Relaxed structures from a DFT study of NMe3 adsorbed on amorphous Si3N4 with 4.3 NH2 and 4.3 NH per nm²

They can include metastable forms and reference structures, such as a clean host or a free molecule. Learned potentials proposed many of the starting structures, and made any amorphous part.

A slab (C3H37N47Si31), relaxed in r2SCAN+rVV10 with the first 39 atoms held:
118
Lattice="10.7284 0 0 0.5929 10.8538 0 0 0 30" pbc="T T F"
H 2.188 4.547 5
H 5.754 2.33 5.18
H 10.494 4.261 5.169
H 3.997 7.335 5.398
H 6.981 8.052 5.417
H 3.483 2.948 5.589
H 6.258 10.457 5.727
H 5.228 4.859 5.786
Si 1.007 4.577 5.898
H 1.956 8.568 6.009
H 10.335 1.802 6.179
N 3.734 6.919 6.282
Si 5.192 1.868 6.478
N 3.711 2.662 6.536
N 8.811 6.255 6.483
H 2.967 10.382 6.474
N 5.474 0.144 6.553
H 8.732 0.884 6.606
H 11.187 8.916 6.608
N 0.959 6.191 6.706
Si 7.428 7.49 6.714
N 8.138 0.096 6.828
Si 4.791 5.75 6.882
Si 2.231 7.385 6.867
N 10.335 8.554 7.019
N 1.193 3.546 7.276
Si 10.277 6.88 7.401
N 3.258 10.443 7.433
Si 10.619 2.415 7.501
N 6.178 6.616 7.522
Si 6.697 0.455 7.707
N 6.376 2.136 7.84
Si 2.889 3.427 7.774
Si 9.291 9.658 7.783
Si 8.696 4.95 7.914
N 7.897 8.588 7.904
N 9.094 3.269 7.985
N 3.942 4.813 8.137
N 2.371 7.853 8.543
Si 2.256 0.797 8.611
N 0.536 1.138 8.56
Si 3.482 9.26 8.636
Si 7.496 3.03 8.837
N 9.804 5.96 8.788
N 7.273 4.741 8.89
N 3.074 2.262 8.998
N 4.98 8.65 9.043
Si 6.643 8.912 9.039
Si 6.42 6.2 9.217
N 7.098 10.529 9.343
N 9.64 10.526 9.313
Si 3.912 5.099 9.819
N 3.407 10.563 9.807
Si 10.52 0.268 9.896
Si 1.964 7.069 10.107
N 7.031 7.587 10.094
N 5.004 6.283 10.234
N 2.288 5.345 10.268
N 7.786 2.461 10.458
Si 10.036 5.747 10.454
Si 8.419 10.335 10.508
Si 3.651 2.447 10.621
N 4.63 3.793 10.6
Si 4.716 7.935 10.647
N 0.954 9.68 10.61
N 10.529 4.112 10.831
N 11.108 7.058 10.763
N 4.738 1.261 11.227
N 3.035 7.991 11.153
Si 4.375 10.699 11.242
N 10.479 1.356 11.269
Si 9.431 2.776 11.275
Si 1.465 4.261 11.397
Si 10.617 8.577 11.423
N 8.937 8.855 11.358
Si 6.447 1.77 11.54
H 5.06 4.064 11.475
N 8.732 6.024 11.523
N 2.224 2.691 11.587
Si 7.889 7.494 11.559
N 5.275 9.274 11.641
Si 2.133 9.361 11.832
N 7.391 0.394 11.898
Si 1.266 1.393 12.222
H 8.556 5.281 12.191
N 2.946 10.822 12.315
H 5.313 9.147 12.651
H 7.81 10.653 12.697
N 6.194 2.801 12.885
N 8.989 3.217 12.899
N 0.846 8.82 12.877
N 1.613 4.975 12.958
N 6.987 7.397 13.017
H 6.827 3.547 13.126
H 1.284 5.924 13.065
H 5.272 2.898 13.277
H 8.496 2.493 13.41
H 9.829 3.432 13.427
H 6.634 8.205 13.513
H 0.944 8.145 13.621
H 1.344 4.401 13.745
H 7.328 6.711 13.675
N 0.774 1.811 13.831
H 4.149 0.439 14.183
H 10.713 1.266 14.157
H 1.521 1.706 14.508
H 3.51 9.326 14.465
H 5.844 0.536 14.694
C 4.871 0.102 14.929
N 5.544 9.5 14.909
H 4.284 7.829 15.029
C 4.235 8.911 15.166
H 7.503 9.43 15.647
H 4.555 0.478 15.919
H 6.561 7.947 15.88
C 6.514 9.037 15.89
H 3.883 9.123 16.19
H 6.251 9.36 16.911

A slab (C3H37N47Si31), relaxed in r2SCAN+rVV10 with the first 39 atoms held:
118
Lattice="10.7284 0 0 0.5929 10.8538 0 0 0 30" pbc="T T F"
H 2.188 4.547 5
H 5.754 2.33 5.18
H 10.494 4.261 5.169
H 3.997 7.335 5.398
H 6.981 8.052 5.417
H 3.483 2.948 5.589
H 6.258 10.457 5.727
H 5.228 4.859 5.786
Si 1.007 4.577 5.898
H 1.956 8.568 6.009
H 10.335 1.802 6.179
N 3.734 6.919 6.282
Si 5.192 1.868 6.478
N 3.711 2.662 6.536
N 8.811 6.255 6.483
H 2.967 10.382 6.474
N 5.474 0.144 6.553
H 8.732 0.884 6.606
H 11.187 8.916 6.608
N 0.959 6.191 6.706
Si 7.428 7.49 6.714
N 8.138 0.096 6.828
Si 4.791 5.75 6.882
Si 2.231 7.385 6.867
N 10.335 8.554 7.019
N 1.193 3.546 7.276
Si 10.277 6.88 7.401
N 3.258 10.443 7.433
Si 10.619 2.415 7.501
N 6.178 6.616 7.522
Si 6.697 0.455 7.707
N 6.376 2.136 7.84
Si 2.889 3.427 7.774
Si 9.291 9.658 7.783
Si 8.696 4.95 7.914
N 7.897 8.588 7.904
N 9.094 3.269 7.985
N 3.942 4.813 8.137
N 2.371 7.853 8.543
Si 2.265 0.795 8.616
N 0.543 1.141 8.561
Si 3.486 9.26 8.63
Si 7.495 3.03 8.838
N 9.798 5.965 8.787
N 7.275 4.742 8.894
N 3.078 2.264 9
N 4.98 8.624 8.994
Si 6.637 8.92 9.038
Si 6.423 6.202 9.218
N 7.103 10.532 9.342
N 9.648 10.53 9.308
Si 3.917 5.095 9.821
N 3.429 10.56 9.808
Si 10.527 0.271 9.895
Si 1.967 7.067 10.1
N 7.019 7.599 10.113
N 5.01 6.28 10.246
N 2.293 5.343 10.271
Si 10.033 5.746 10.449
N 7.785 2.458 10.457
Si 8.431 10.338 10.502
Si 3.654 2.447 10.625
N 4.635 3.792 10.601
Si 4.713 7.943 10.615
N 0.968 9.685 10.605
N 10.523 4.112 10.816
N 0.386 7.05 10.76
N 3.038 7.998 11.132
N 4.74 1.267 11.241
N 10.48 1.359 11.268
Si 9.429 2.776 11.271
N 8.972 8.862 11.346
Si 4.378 10.704 11.266
Si 1.455 4.26 11.388
Si 10.643 8.576 11.413
Si 6.45 1.767 11.541
H 5.083 4.045 11.472
N 8.724 6.031 11.515
N 2.225 2.7 11.589
Si 7.921 7.521 11.553
N 5.249 9.275 11.599
Si 2.148 9.368 11.832
N 7.384 0.381 11.892
Si 1.266 1.399 12.226
H 8.579 5.328 12.232
N 2.941 10.835 12.316
H 5.858 9.142 12.402
H 7.865 10.669 12.72
N 6.207 2.809 12.874
N 8.999 3.218 12.898
N 0.863 8.81 12.87
N 1.552 4.97 12.96
H 6.848 3.539 13.139
H 1.101 5.867 13.078
N 7.095 7.727 13.056
H 5.31 2.851 13.325
H 8.506 2.498 13.414
H 9.843 3.431 13.421
H 6.399 7.059 13.4
H 3.335 6.94 13.605
H 0.974 8.133 13.611
H 1.315 4.348 13.724
N 0.776 1.82 13.836
H 7.727 7.948 13.815
H 3.972 4.734 14.085
H 10.702 1.289 14.155
H 4.21 8.314 14.307
H 1.521 1.677 14.508
C 3.844 7.302 14.497
N 4.964 6.424 14.804
C 4.504 5.057 14.981
H 5.358 4.402 15.168
H 3.118 7.344 15.331
H 3.808 4.966 15.836
H 6.029 7.907 15.819
C 5.675 6.887 15.982
H 6.536 6.243 16.173
H 5.037 6.886 16.883

A slab (C3H37N47Si31), relaxed in r2SCAN+rVV10 with the first 39 atoms held:
118
Lattice="10.7284 0 0 0.5929 10.8538 0 0 0 30" pbc="T T F"
H 2.188 4.547 5
H 5.754 2.33 5.18
H 10.494 4.261 5.169
H 3.997 7.335 5.398
H 6.981 8.052 5.417
H 3.483 2.948 5.589
H 6.258 10.457 5.727
H 5.228 4.859 5.786
Si 1.007 4.577 5.898
H 1.956 8.568 6.009
H 10.335 1.802 6.179
N 3.734 6.919 6.282
Si 5.192 1.868 6.478
N 3.711 2.662 6.536
N 8.811 6.255 6.483
H 2.967 10.382 6.474
N 5.474 0.144 6.553
H 8.732 0.884 6.606
H 11.187 8.916 6.608
N 0.959 6.191 6.706
Si 7.428 7.49 6.714
N 8.138 0.096 6.828
Si 4.791 5.75 6.882
Si 2.231 7.385 6.867
N 10.335 8.554 7.019
N 1.193 3.546 7.276
Si 10.277 6.88 7.401
N 3.258 10.443 7.433
Si 10.619 2.415 7.501
N 6.178 6.616 7.522
Si 6.697 0.455 7.707
N 6.376 2.136 7.84
Si 2.889 3.427 7.774
Si 9.291 9.658 7.783
Si 8.696 4.95 7.914
N 7.897 8.588 7.904
N 9.094 3.269 7.985
N 3.942 4.813 8.137
N 2.371 7.853 8.543
Si 2.256 0.797 8.611
N 0.536 1.138 8.56
Si 3.482 9.26 8.636
Si 7.496 3.03 8.837
N 9.804 5.96 8.788
N 7.273 4.741 8.89
N 3.074 2.262 8.998
N 4.98 8.651 9.043
Si 6.643 8.912 9.04
Si 6.42 6.2 9.217
N 7.098 10.529 9.343
N 9.64 10.526 9.313
Si 3.912 5.099 9.819
N 3.406 10.563 9.807
Si 10.52 0.268 9.896
Si 1.964 7.069 10.107
N 7.031 7.588 10.094
N 5.004 6.283 10.234
N 2.288 5.345 10.268
N 7.785 2.46 10.458
Si 10.036 5.747 10.454
Si 8.419 10.335 10.508
Si 3.65 2.447 10.621
N 4.63 3.794 10.601
Si 4.717 7.935 10.647
N 0.953 9.68 10.61
N 10.528 4.112 10.83
N 11.108 7.058 10.763
N 4.737 1.262 11.226
N 3.036 7.991 11.153
Si 4.375 10.7 11.242
N 10.479 1.356 11.269
Si 9.431 2.775 11.274
Si 1.464 4.261 11.397
Si 10.617 8.576 11.423
N 8.937 8.855 11.357
Si 6.446 1.769 11.539
H 5.059 4.064 11.476
N 8.731 6.024 11.522
N 2.224 2.692 11.586
Si 7.889 7.494 11.559
N 5.276 9.276 11.64
Si 2.133 9.362 11.831
N 7.39 0.393 11.899
Si 1.266 1.394 12.222
H 8.557 5.281 12.191
N 2.946 10.822 12.315
H 5.322 9.149 12.649
H 7.805 10.652 12.697
N 6.195 2.798 12.887
N 8.988 3.217 12.898
N 0.847 8.819 12.876
N 1.61 4.974 12.959
N 6.989 7.398 13.018
H 6.824 3.55 13.121
H 1.276 5.922 13.067
H 5.272 2.894 13.278
H 8.491 2.495 13.409
H 9.828 3.429 13.428
H 6.647 8.208 13.52
H 0.945 8.145 13.621
H 1.343 4.398 13.745
H 7.324 6.705 13.671
N 0.774 1.813 13.831
H 4.122 0.41 14.199
H 10.716 1.265 14.158
H 1.523 1.711 14.507
H 3.543 9.261 14.457
H 5.814 0.556 14.709
C 4.854 0.091 14.943
N 5.57 9.493 14.913
H 4.357 7.785 15.021
C 4.277 8.865 15.161
H 7.526 9.477 15.663
H 4.527 0.453 15.934
H 6.631 7.962 15.872
C 6.548 9.05 15.895
H 3.914 9.063 16.184
H 6.268 9.351 16.919
